Relaxed point defects in Cu3VTe4 (P-43m)

Each is one defect in a periodic cell, named by the atoms that it adds and removes. Nearby atoms may have rearranged, and its site needn't be the most stable one. Unless it was free, the lattice is the bulk crystal's, which may come from another functional.

Ni in place of one Cu atom (Cu17NiTe24V6, atomic moments summing to 0.8 μB), relaxed in r2SCAN:
48
Lattice="-5.9051 -5.9051 5.9051 -5.9051 5.9051 5.9051 -5.9051 0 -11.8101" pbc="T T T"
Cu -8.808 0.012 -8.845
Te -10.305 -1.465 -7.382
Te -7.329 1.525 -7.359
Cu -8.845 -2.943 -5.889
Cu -8.852 2.964 -5.898
Te -10.371 -4.377 -4.426
Te -13.23 -1.511 -4.437
Te -7.372 -1.459 -4.415
Te -10.331 1.484 -4.434
Te -4.434 1.478 -4.415
Te -13.261 4.428 -4.437
Cu -14.718 -0.011 -2.955
V -14.734 2.954 -2.951
Ni -11.813 -2.951 -2.946
Cu -5.899 -2.952 -2.942
V -14.741 -2.946 -2.949
V -8.852 -2.943 -2.945
Cu -8.886 -0.016 -2.936
Cu -2.945 -0.002 -2.947
Cu -11.802 2.947 -2.942
V -8.863 2.957 -2.941
Cu -5.906 2.953 -2.932
Te -7.382 -4.432 -1.47
Te -16.224 -1.463 -1.474
Te -10.373 -1.516 -1.462
Te -4.419 -1.478 -1.46
Te -7.395 1.467 -1.465
Te -10.338 4.425 -1.453
Te -13.27 1.48 -1.449
Cu -8.859 -2.959 0.007
Cu -8.855 2.95 0.014
Te -13.296 -1.461 1.497
Te -7.371 -1.478 1.471
Te -10.334 1.473 1.486
Te -4.411 1.468 1.487
Te -7.368 4.43 1.474
V -8.846 -2.952 2.958
Cu -5.883 -2.954 2.953
Cu -14.794 0.006 2.958
Cu -8.847 -0.004 2.961
V -8.844 2.953 2.958
Cu -5.888 2.954 2.957
Te -7.362 -4.43 4.432
Te -10.323 -1.479 4.449
Te -7.361 1.474 4.436
Cu -8.842 -2.962 5.913
Cu -8.84 2.95 5.91
Te -10.306 1.465 7.386

Ni in place of one Cu atom (Cu35NiTe48V12, charge +1, atomic moments summing to 1.6 μB), relaxed in r2SCAN:
96
Lattice="5.9051 11.8101 5.9051 5.9051 5.9051 -11.8101 -5.9051 11.8101 -5.9051" pbc="T T T"
Te 1.442 19.212 -16.215
Cu 0 14.764 -14.764
Cu 2.934 17.72 -14.759
Te 1.473 16.237 -13.274
Te 4.413 25.08 -13.28
Cu -2.945 14.76 -11.809
Cu 2.96 14.759 -11.813
Cu 2.95 20.645 -11.804
Te 4.45 10.31 -10.327
Te 1.484 13.27 -10.339
Te -1.464 16.235 -10.331
Te 4.435 16.237 -10.337
Te 1.469 19.17 -10.327
Te 4.424 22.144 -10.347
Cu 2.973 5.908 -8.859
V 2.934 8.855 -8.866
Ni 5.905 8.883 -8.864
Cu 2.968 11.811 -8.854
Cu 8.835 11.811 -8.861
V -2.962 14.767 -8.86
V 2.957 14.757 -8.856
Cu 5.904 14.76 -8.855
V 8.848 14.759 -8.858
Cu 2.96 17.708 -8.851
Cu 8.849 17.709 -8.863
V 2.949 20.665 -8.858
Cu 5.905 20.672 -8.858
Cu 2.953 23.619 -8.859
Cu 8.855 23.618 -8.859
Cu 0.001 14.746 -8.849
Te 4.466 7.406 -7.411
Te 1.478 10.337 -7.384
Te 7.359 10.303 -7.389
Te -1.495 13.282 -7.368
Te 4.435 13.282 -7.368
Te 1.477 16.235 -7.378
Te 7.372 16.241 -7.376
Te 4.433 19.19 -7.379
Te 1.476 22.148 -7.376
Te 7.387 22.143 -7.368
Te 4.435 25.089 -7.381
Cu 2.981 8.883 -5.907
Cu -2.975 14.783 -5.911
Cu 2.952 14.759 -5.9
Cu 8.853 14.766 -5.905
Cu 8.864 20.646 -5.911
Cu 2.954 20.669 -5.904
Te 1.489 7.394 -4.453
Te -1.492 10.356 -4.444
Te 4.444 10.361 -4.423
Te 1.471 13.281 -4.428
Te 7.378 13.293 -4.421
Te -1.483 16.244 -4.427
Te 4.431 16.245 -4.434
Te 10.345 16.24 -4.445
Te 1.474 19.184 -4.436
Te 7.38 19.175 -4.433
Te 4.433 22.149 -4.431
Cu 2.955 5.914 -2.967
V -2.958 8.862 -2.96
Cu -0.002 8.876 -2.972
V 2.96 8.868 -2.956
Cu 5.908 8.861 -2.951
V 2.95 14.768 -2.952
V 8.867 14.768 -2.952
Cu 2.951 17.715 -2.953
V 2.951 20.665 -2.954
Cu 5.899 20.663 -2.953
Cu 2.945 23.617 -2.952
Cu 2.951 11.818 -2.943
V -2.935 14.756 -2.949
Cu 0.003 14.765 -2.95
Cu 5.908 14.782 -2.944
Cu -0.004 20.65 -2.948
Te 1.464 4.454 -1.488
Te -1.467 7.382 -1.492
Te 4.431 7.38 -1.479
Te 1.473 10.339 -1.474
Te -1.47 13.272 -1.474
Te 4.433 13.293 -1.471
Te 1.469 16.249 -1.471
Te 7.399 16.256 -1.464
Te 4.431 19.183 -1.473
Te 1.465 22.139 -1.474
Cu 2.953 8.857 -0.002
Cu 2.95 14.769 -0.002
Cu 2.951 20.666 -0.004
Te 1.465 7.379 1.462
Te 4.431 10.326 1.477
Te 1.473 13.286 1.47
Te 7.378 13.283 1.471
Te 4.432 16.246 1.47
Te 1.473 19.186 1.47
V 2.955 14.762 2.949
Cu 5.902 14.765 2.949
Te 4.435 13.267 4.42

Ni in place of one Cu atom (Cu35NiTe48V12, charge -1), relaxed in r2SCAN:
96
Lattice="5.9051 11.8101 5.9051 5.9051 5.9051 -11.8101 -5.9051 11.8101 -5.9051" pbc="T T T"
Te 1.394 19.211 -16.218
Cu 2.924 17.729 -14.784
V 2.904 20.668 -14.763
Te 1.474 16.238 -13.29
Te 4.407 19.185 -13.282
Te 4.416 25.081 -13.285
Cu 2.984 8.878 -11.792
Cu -2.949 14.76 -11.811
Cu 2.953 14.76 -11.814
Cu 2.924 20.69 -11.828
Te 4.518 10.311 -10.312
Te 1.488 13.27 -10.335
Te 7.375 13.286 -10.329
Te -1.466 16.236 -10.335
Te 4.43 16.246 -10.34
Te 1.471 19.197 -10.337
Te 7.376 19.191 -10.337
Te 4.419 22.148 -10.348
Cu 0.026 8.857 -8.855
V 3.002 8.857 -8.857
Ni 5.905 8.854 -8.856
Cu 2.984 11.792 -8.881
Cu 0.001 14.744 -8.854
V -2.953 14.758 -8.86
V 2.954 14.762 -8.86
Cu 5.904 14.772 -8.855
V 8.854 14.763 -8.856
Cu 2.947 17.716 -8.858
V 2.949 20.671 -8.859
Cu 5.904 20.681 -8.86
Cu 2.949 23.618 -8.857
Cu 5.907 26.561 -8.857
Cu 2.985 5.918 -8.833
Cu 8.822 11.793 -8.834
Te 4.515 7.4 -7.401
Te 1.499 10.341 -7.375
Te 7.295 10.312 -7.4
Te -1.488 13.28 -7.37
Te 4.432 13.283 -7.386
Te 1.47 16.237 -7.378
Te 7.381 16.247 -7.373
Te 4.432 19.191 -7.384
Te 1.473 22.149 -7.371
Te 7.392 22.143 -7.368
Te 4.433 25.086 -7.378
Cu 2.986 8.84 -5.923
Cu -2.946 8.852 -5.907
Cu -2.983 14.741 -5.89
Cu 2.954 14.759 -5.905
Cu 8.862 14.764 -5.902
Cu 2.957 20.668 -5.902
Te 1.487 7.383 -4.447
Te -1.483 10.348 -4.433
Te 4.435 10.334 -4.432
Te 1.465 13.29 -4.429
Te 7.377 13.285 -4.431
Te -1.5 16.249 -4.436
Te 4.433 16.243 -4.431
Te 10.342 16.24 -4.423
Te 1.477 19.184 -4.431
Te 7.405 19.183 -4.432
Te 4.444 22.141 -4.425
Cu 2.948 5.9 -2.958
V -2.952 8.857 -2.958
Cu -0.001 8.858 -2.966
V 2.953 8.858 -2.956
Cu 2.95 11.81 -2.957
Cu -0.027 14.765 -2.955
V 2.947 14.765 -2.955
V 8.859 14.761 -2.952
V 2.956 20.665 -2.954
Cu 2.953 23.613 -2.953
Cu 5.903 8.858 -2.944
Cu 5.909 14.77 -2.947
Cu 2.954 17.712 -2.945
Cu -0.002 20.656 -2.946
Te 1.473 4.423 -1.477
Te -1.47 7.378 -1.479
Te 4.425 7.373 -1.474
Te 1.47 10.336 -1.477
Te 4.428 13.286 -1.477
Te 1.46 16.239 -1.479
Te 7.394 16.251 -1.472
Te 4.443 19.191 -1.481
Te 1.475 22.14 -1.472
Cu 2.949 8.857 0.001
Cu 2.947 14.768 -0.004
Te 4.436 10.333 1.475
Te 7.381 13.276 1.468
Te 4.435 16.244 1.467
Te 1.475 19.182 1.468
V 2.954 14.764 2.949
Cu 5.905 14.76 2.944
Cu 2.954 11.811 2.951
Cu 2.954 17.712 2.952
Te 4.431 13.289 4.428
